Relaxed structures from a DFT study of the aqueous equilibrium [Co(H2O)6]³⁺ + C6H5N3 ⇌ [Co(C6H5N3)(H2O)5]³⁺ + H2O; ligand, in any protonation state: benzotriazole

They can include metastable forms and fragments. Learned potentials proposed many of the starting structures.

A dissolved species (6 C, 1 Co, 15 H, 3 N and 5 O atoms, charge +3, singlet), relaxed in B3LYP-D4 in a continuum of water:
30
pbc="F F F"
Co 0.304 1.614 -0.281
C -1.345 -2.126 0.172
C -1.334 -3.49 0.502
C -0.116 -4 0.917
C 1.05 -3.191 1
C 1.041 -1.845 0.672
C -0.192 -1.313 0.25
N -0.605 -0.058 -0.145
N -1.871 -0.06 -0.438
N -2.326 -1.276 -0.256
H -2.237 -4.099 0.435
H -0.044 -5.055 1.189
H 1.983 -3.649 1.334
H 1.939 -1.233 0.735
O -0.302 1.788 -2.093
O -1.254 2.488 0.412
O 0.959 1.51 1.517
O 1.909 0.765 -0.89
O 1.247 3.308 -0.423
H -3.313 -1.476 -0.435
H -1.041 2.417 -2.201
H 0.398 2.084 -2.705
H -2.081 2.038 0.146
H -1.341 3.419 0.133
H 0.291 1.256 2.182
H 1.711 0.9 1.63
H 2.567 1.428 -1.172
H 1.802 0.147 -1.637
H 1.383 3.736 0.443
H 0.816 3.971 -0.993

A dissolved species (6 C, 1 Co, 15 H, 3 N and 5 O atoms, charge +3, singlet), relaxed in B3LYP-D4 in a continuum of water:
30
pbc="F F F"
Co 1.115 -1.224 -0.174
C -1.915 1.499 -0.682
C -2.688 2.614 -0.324
C -2.347 3.224 0.872
C -1.281 2.747 1.684
C -0.52 1.645 1.331
C -0.856 1.017 0.118
N -0.353 -0.072 -0.562
N -1.004 -0.266 -1.671
N -1.933 0.656 -1.758
H -3.502 2.971 -0.956
H -2.91 4.099 1.204
H -1.058 3.27 2.616
H 0.294 1.283 1.957
O 2.65 -2.381 0.124
O 0.127 -2.806 -0.607
O 2.171 0.311 0.285
O 0.589 -1.384 1.661
O 1.727 -1.022 -1.978
H -2.552 0.668 -2.571
H 2.403 -3.302 0.329
H 3.253 -2.091 0.833
H -0.725 -2.903 -0.142
H -0.062 -2.933 -1.556
H 2.463 0.318 1.216
H 2.974 0.398 -0.262
H 0.964 -2.176 2.09
H -0.374 -1.43 1.815
H 2.334 -1.737 -2.246
H 1.013 -0.994 -2.645

A dissolved species (6 C, 1 Co, 15 H, 3 N and 5 O atoms, charge +3, singlet), relaxed in B3LYP-D4 in a continuum of water:
30
pbc="F F F"
Co 0.207 1.44 -0.746
C -1.157 -1.708 1.5
C -1.11 -3.016 2.007
C -0.036 -3.784 1.591
C 0.956 -3.277 0.705
C 0.91 -1.987 0.205
C -0.178 -1.196 0.621
N -0.572 0.096 0.354
N -1.673 0.386 0.983
N -2.034 -0.673 1.668
H -1.876 -3.393 2.685
H 0.058 -4.811 1.95
H 1.78 -3.931 0.412
H 1.67 -1.602 -0.47
O 0.93 2.863 -1.854
O -1.506 1.811 -1.519
O 1.932 1.016 -0.027
O -0.022 2.722 0.659
O 0.48 0.131 -2.121
H -2.884 -0.64 2.235
H 1.07 2.614 -2.787
H 1.779 3.227 -1.542
H -1.566 2.724 -1.859
H -2.256 1.701 -0.903
H 2.667 1.131 -0.658
H 2.146 1.571 0.746
H -0.813 2.568 1.212
H -0.097 3.639 0.333
H -0.168 0.223 -2.844
H 1.362 0.157 -2.537

A dissolved species (6 C, 1 Co, 15 H, 3 N and 5 O atoms, charge +3, singlet), relaxed in B3LYP-D4 in a continuum of water:
30
pbc="F F F"
Co -0.929 -0.549 -1.282
C 1.848 -0.073 1.718
C 2.478 0.601 2.776
C 1.955 1.842 3.096
C 0.849 2.396 2.395
C 0.226 1.73 1.354
C 0.748 0.467 1.016
N 0.427 -0.476 0.061
N 1.223 -1.503 0.144
N 2.069 -1.282 1.12
H 3.328 0.165 3.303
H 2.403 2.417 3.91
H 0.48 3.38 2.691
H -0.621 2.159 0.821
O -2.155 0.337 -0.11
O 0.241 -1.454 -2.5
O -2.289 -0.604 -2.67
O -0.371 1.109 -2.07
O -1.544 -2.22 -0.572
H 2.781 -1.984 1.337
H -2.654 1.057 -0.539
H -2.816 -0.279 0.26
H 0.837 -0.832 -2.96
H 0.819 -2.111 -2.064
H -2.121 -1.287 -3.345
H -3.197 -0.752 -2.347
H -0.127 1.848 -1.484
H -1.065 1.455 -2.664
H -1.965 -2.788 -1.246
H -0.856 -2.769 -0.149

A dissolved species (6 C, 1 Co, 15 H, 3 N and 5 O atoms, charge +3, singlet), relaxed in B3LYP-D4 in a continuum of water:
30
pbc="F F F"
Co -1.208 -0.68 -0.83
C 1.898 1.646 0.506
C 2.877 2.045 1.43
C 2.929 1.315 2.605
C 2.043 0.231 2.859
C 1.077 -0.163 1.949
C 1.018 0.568 0.748
N 0.228 0.487 -0.378
N 0.55 1.405 -1.238
N 1.538 2.103 -0.73
H 3.548 2.88 1.224
H 3.67 1.576 3.364
H 2.13 -0.305 3.807
H 0.399 -0.991 2.148
O -2.666 -1.888 -1.27
O -2.021 -0.281 0.861
O -0.335 -2.178 -0.013
O -0.338 -1.086 -2.491
O -2.151 0.807 -1.58
H -0.692 -0.598 -3.258
H -2.839 -1.991 -2.224
H -2.806 0.554 -2.258
H -2.812 0.283 0.766
H -0.807 -3.006 -0.228
H 1.931 2.881 -1.266
H -1.556 1.464 -1.995
H 0.593 -2.317 -0.279
H -0.376 -2.032 -2.727
H -2.3 -1.072 1.359
H -3.521 -1.658 -0.86

A dissolved species (6 C, 1 Co, 15 H, 3 N and 5 O atoms, charge +3, singlet), relaxed in B3LYP-D4 in a continuum of water:
30
pbc="F F F"
Co 0.323 1.472 0.58
C -0.892 -1.762 -1.632
C -1.026 -3.133 -1.903
C -0.49 -3.989 -0.955
C 0.154 -3.507 0.217
C 0.285 -2.155 0.486
C -0.258 -1.275 -0.469
N -0.331 0.098 -0.565
N -0.93 0.456 -1.661
N -1.269 -0.635 -2.307
H -1.52 -3.49 -2.807
H -0.561 -5.068 -1.11
H 0.56 -4.231 0.927
H 0.779 -1.79 1.384
O 1.001 2.849 1.772
O -1.398 2.317 0.539
O 2.02 0.577 0.625
O 0.932 2.44 -0.956
O -0.198 0.492 2.14
H -1.754 -0.557 -3.203
H 1.955 3.031 1.68
H 0.551 3.711 1.698
H -1.449 3.084 -0.063
H -1.691 2.637 1.413
H 2.707 1.054 0.122
H 2.371 0.45 1.526
H 0.995 3.404 -0.814
H 0.361 2.312 -1.741
H -0.109 1.045 2.94
H -1.116 0.162 2.136

A dissolved species (6 C, 1 Co, 15 H, 3 N and 5 O atoms, charge +3, singlet), relaxed in B3LYP-D4 in a continuum of water:
30
pbc="F F F"
Co -1.214 0.923 0.573
C 2.396 -0.488 -0.781
C 3.251 -1.455 -1.334
C 2.669 -2.677 -1.626
C 1.292 -2.934 -1.38
C 0.448 -1.981 -0.835
C 1.028 -0.735 -0.531
N 0.541 0.436 0.008
N 1.476 1.334 0.091
N 2.583 0.803 -0.374
H 4.305 -1.245 -1.518
H 3.282 -3.47 -2.058
H 0.889 -3.917 -1.634
H -0.605 -2.181 -0.648
O -0.484 1.623 2.201
O -1.906 0.202 -1.066
O -1.461 -0.788 1.399
O -1.022 2.603 -0.327
O -2.993 1.505 1.095
H 3.438 1.363 -0.393
H -0.542 2.595 2.268
H -0.912 1.269 3.003
H -2.345 0.876 -1.617
H -2.549 -0.521 -0.941
H -0.719 -1.082 1.96
H -2.257 -0.834 1.961
H -1.604 3.295 0.042
H -0.113 2.961 -0.315
H -3.15 1.547 2.056
H -3.72 0.973 0.721

A dissolved species (6 C, 1 Co, 15 H, 3 N and 5 O atoms, charge +3, singlet), relaxed in B3LYP-D4 in a continuum of water:
30
pbc="F F F"
Co 1.592 0.072 0.353
C -2.434 0.829 -0.07
C -3.744 0.545 -0.487
C -3.91 -0.633 -1.195
C -2.818 -1.499 -1.479
C -1.526 -1.218 -1.067
C -1.342 -0.021 -0.35
N -0.244 0.599 0.212
N -0.591 1.708 0.797
N -1.883 1.86 0.638
H -4.572 1.217 -0.259
H -4.906 -0.911 -1.544
H -3.009 -2.417 -2.038
H -0.698 -1.892 -1.282
O 1.784 -0.238 -1.532
O 2.136 1.879 0.009
O 1.501 0.411 2.236
O 1.023 -1.725 0.687
O 3.443 -0.497 0.5
H -2.343 2.683 1.034
H 1.033 -0.575 -2.053
H 2.533 -0.837 -1.714
H 2.62 1.965 -0.834
H 2.71 2.262 0.7
H 0.954 1.189 2.461
H 2.373 0.562 2.649
H 1.134 -1.982 1.621
H 1.494 -2.393 0.155
H 4.084 0.221 0.657
H 3.604 -1.164 1.194

A dissolved species (6 C, 1 Co, 15 H, 3 N and 5 O atoms, charge +3, quintet), relaxed in B3LYP-D4 in a continuum of water:
30
pbc="F F F"
Co 0.257 -1.564 -0.517
C 0.401 2.657 0.335
C -0.12 3.831 0.933
C -1.318 3.686 1.669
C -1.945 2.451 1.794
C -1.415 1.27 1.189
C -0.224 1.407 0.457
N 0.542 0.504 -0.235
N 1.565 1.12 -0.755
N 1.49 2.403 -0.421
H 0.381 4.795 0.829
H -1.752 4.566 2.146
H -2.87 2.368 2.368
H -1.916 0.308 1.293
O -1.762 -1.305 -1.014
O -0.037 -3.652 -0.811
O 2.279 -1.874 0.033
O 0.749 -1.299 -2.56
O -0.278 -1.866 1.486
H 0.661 -4.223 -0.451
H -0.652 -2.734 1.71
H 1.644 -0.978 -2.763
H 2.961 -1.512 -0.558
H -1.949 -0.802 -1.824
H 2.216 3.053 -0.743
H -0.148 -3.933 -1.734
H 0.619 -2.081 -3.122
H -2.308 -2.106 -1.063
H 2.528 -2.801 0.179
H 0.404 -1.687 2.153

A dissolved species (6 C, 1 Co, 15 H, 3 N and 5 O atoms, charge +3, quintet), relaxed in B3LYP-D4 in a continuum of water:
30
pbc="F F F"
Co -0.82 1.613 -1.532
C 0.309 -1.874 0.987
C 0.309 -3.21 1.419
C 1.177 -3.498 2.457
C 2.016 -2.509 3.05
C 2.02 -1.191 2.629
C 1.141 -0.892 1.575
N 0.856 0.253 0.889
N -0.045 0.056 -0.032
N -0.378 -1.202 0.016
H -0.335 -3.959 0.96
H 1.227 -4.519 2.841
H 2.677 -2.808 3.865
H 2.657 -0.428 3.075
O -1.842 -0.094 -2.143
O 0.497 2.755 -0.393
O -2.247 1.891 -0.078
O 0.783 0.973 -2.624
O -1.438 2.824 -2.672
H -1.643 -0.392 -3.047
H 0.085 3.47 0.123
H -2.246 3.335 -2.472
H 1.484 1.622 -2.806
H -3.168 1.715 -0.338
H 1.239 1.201 0.991
H -2.812 -0.039 -2.084
H 1.224 3.165 -0.892
H -2.245 2.762 0.354
H 0.597 0.519 -3.464
H -1.081 -1.54 -0.653

A dissolved species (6 C, 1 Co, 15 H, 3 N and 5 O atoms, charge +3, quintet), relaxed in B3LYP-D4 in a continuum of water:
30
pbc="F F F"
Co 0.55 1.271 -0.928
C -0.126 -1.788 2.029
C -0.848 -2.894 2.543
C -1.956 -3.334 1.782
C -2.31 -2.708 0.591
C -1.578 -1.594 0.077
C -0.478 -1.15 0.83
N 0.42 -0.131 0.638
N 1.27 -0.118 1.624
N 0.954 -1.101 2.458
H -0.562 -3.377 3.479
H -2.539 -4.182 2.144
H -3.169 -3.069 0.024
H -1.863 -1.113 -0.858
O 0.69 2.672 -2.526
O 0.4 -0.23 -2.382
O 0.638 2.821 0.512
O 2.652 1.012 -0.915
O -1.526 1.546 -1.006
H 1.516 -1.251 3.303
H 0.54 3.6 -2.28
H 1.531 2.668 -3.013
H 0.247 0.063 -3.295
H 1.132 -0.868 -2.424
H 0.563 3.722 0.156
H 1.41 2.835 1.101
H 3.128 1.498 -1.608
H 3.118 1.213 -0.087
H -1.943 1.922 -0.213
H -1.863 2.064 -1.756

A dissolved species (6 C, 1 Co, 15 H, 3 N and 5 O atoms, charge +3, quintet), relaxed in B3LYP-D4 in a continuum of water:
30
pbc="F F F"
Co 1.337 -0.194 0.976
C -2.673 0.267 -0.684
C -3.593 0.383 -1.747
C -3.068 0.322 -3.065
C -1.704 0.154 -3.303
C -0.77 0.037 -2.246
C -1.285 0.102 -0.927
N -0.679 0.03 0.271
N -1.673 0.142 1.146
N -2.87 0.285 0.651
H -4.662 0.516 -1.564
H -3.756 0.407 -3.908
H -1.339 0.109 -4.33
H 0.295 -0.102 -2.433
O 1.244 -2.286 0.953
O 0.397 -0.246 2.915
O 3.27 -0.415 1.81
O 2.245 -0.12 -0.908
O 1.435 1.911 1.067
H 3.294 -0.587 2.766
H 0.756 2.367 1.591
H 0.453 -2.71 0.584
H 0.541 -1.065 3.417
H 2.305 0.759 -1.318
H -1.463 0.096 2.155
H 2.003 -2.754 0.567
H 3.139 -0.497 -0.956
H 0.645 0.479 3.513
H 3.891 0.317 1.661
H 2.284 2.292 1.345

A dissolved species with 12 outer waters (6 C, 1 Co, 39 H, 3 N and 17 O atoms, charge +3, singlet), relaxed in B3LYP-D4 in a continuum of water:
66
pbc="F F F"
Co 0.023 0.317 0.172
C -1.34 -2.539 2.816
C -1.28 -3.766 3.497
C -0.196 -4.573 3.195
C 0.795 -4.177 2.256
C 0.734 -2.969 1.581
C -0.368 -2.142 1.872
N -0.77 -0.903 1.429
N -1.865 -0.541 2.032
N -2.222 -1.497 2.859
H -2.043 -4.054 4.221
H -0.093 -5.54 3.694
H 1.634 -4.851 2.064
H 1.504 -2.674 0.874
O 0.897 1.505 -1.086
O -1.688 0.512 -0.654
O 1.693 0.142 1.116
O -0.467 1.765 1.353
O 0.449 -1.155 -0.979
H -3.092 -1.384 3.438
H 0.475 1.601 -1.988
H 1.137 2.425 -0.773
H -1.837 1.339 -1.196
H -2.052 -0.26 -1.165
H 2.342 -0.408 0.603
H 2.147 1.017 1.296
H -1.291 1.493 1.802
H -0.696 2.646 0.86
H 0.155 -1.04 -1.937
H 1.426 -1.338 -0.995
O -0.981 3.959 0.161
H -1.386 3.668 -0.688
H -0.057 4.203 -0.061
O -0.104 1.673 -3.541
H 0.506 1.981 -4.229
H -0.237 0.699 -3.683
O 1.747 3.888 -0.267
H 2.294 3.515 0.469
H 2.366 4.301 -0.888
O -2.796 -1.482 -2.074
H -3.709 -1.294 -2.342
H -2.828 -2.351 -1.641
O -0.455 -0.975 -3.437
H -1.372 -1.239 -3.208
H -0.104 -1.646 -4.075
O 2.87 2.452 1.734
H 2.349 2.664 2.552
H 3.802 2.413 1.996
O 0.521 -2.828 -5.179
H 0.772 -2.46 -6.041
H 1.329 -3.258 -4.854
O -4.484 -1.231 4.382
H -5.293 -1.094 3.863
H -4.454 -0.477 4.994
O -2.072 2.737 -2.059
H -2.944 2.898 -2.45
H -1.459 2.517 -2.801
O 3.086 -1.305 -0.649
H 3.714 -2.039 -0.58
H 3.475 -0.613 -1.243
O 3.55 0.928 -2.052
H 3.518 0.873 -3.02
H 2.64 1.17 -1.782
O 1.001 2.743 3.64
H 0.697 3.641 3.847
H 0.388 2.421 2.949

A dissolved species with 12 outer waters (6 C, 1 Co, 39 H, 3 N and 17 O atoms, charge +3, quintet), relaxed in B3LYP-D4 in a continuum of water:
66
pbc="F F F"
Co -0.18 -0.317 -0.288
C -4.129 0.012 -2.019
C -4.979 -0.021 -3.141
C -4.38 -0.311 -4.39
C -3.009 -0.551 -4.506
C -2.147 -0.519 -3.385
C -2.737 -0.231 -2.135
N -2.211 -0.122 -0.896
N -3.251 0.167 -0.118
N -4.405 0.255 -0.718
H -6.05 0.17 -3.051
H -5.009 -0.346 -5.281
H -2.584 -0.771 -5.486
H -1.079 -0.709 -3.482
O -0.231 -2.184 -1.227
O -0.696 -1.144 1.614
O 1.89 -0.706 0.216
O 0.544 0.585 -2.053
O -0.21 1.617 0.526
H 2.167 -1.575 -0.168
H -0.735 1.879 1.323
H -0.836 -2.791 -0.733
H 0.086 -1.089 2.215
H 0.026 1.408 -2.224
H -3.149 0.257 0.947
H 0.651 -2.628 -1.26
H 1.48 0.881 -1.938
H -1.44 -0.697 2.085
H 1.986 -0.794 1.196
H 0.664 2.078 0.618
O 0.296 2.781 4.673
H 1.111 2.43 4.237
H 0.131 2.186 5.421
O 1.683 -0.782 2.91
H 2.162 -1.393 3.49
H 1.989 0.132 3.144
O 5.532 1.17 -2.448
H 6.276 1.23 -1.827
H 5.702 0.358 -2.951
O -2.837 0.26 2.497
H -3.536 0.044 3.132
H -2.463 1.153 2.735
O -1.533 2.535 2.731
H -1.975 3.388 2.608
H -0.89 2.653 3.485
O 2.322 -3.084 -1.018
H 2.933 -3.158 -1.767
H 2.446 -3.902 -0.472
O 3.065 1.274 -1.237
H 2.929 0.485 -0.667
H 3.956 1.192 -1.654
O 2.194 2.823 0.773
H 2.233 3.781 0.631
H 2.654 2.401 0.001
O 2.62 -5.307 0.517
H 2.696 -5.101 1.463
H 1.856 -5.903 0.459
O -1.909 -3.416 0.511
H -1.515 -2.77 1.135
H -1.683 -4.289 0.866
O -1.089 2.787 -1.904
H -0.909 2.615 -0.956
H -0.715 3.665 -2.078
O 2.445 1.798 3.285
H 3.329 1.957 3.652
H 2.448 2.203 2.381
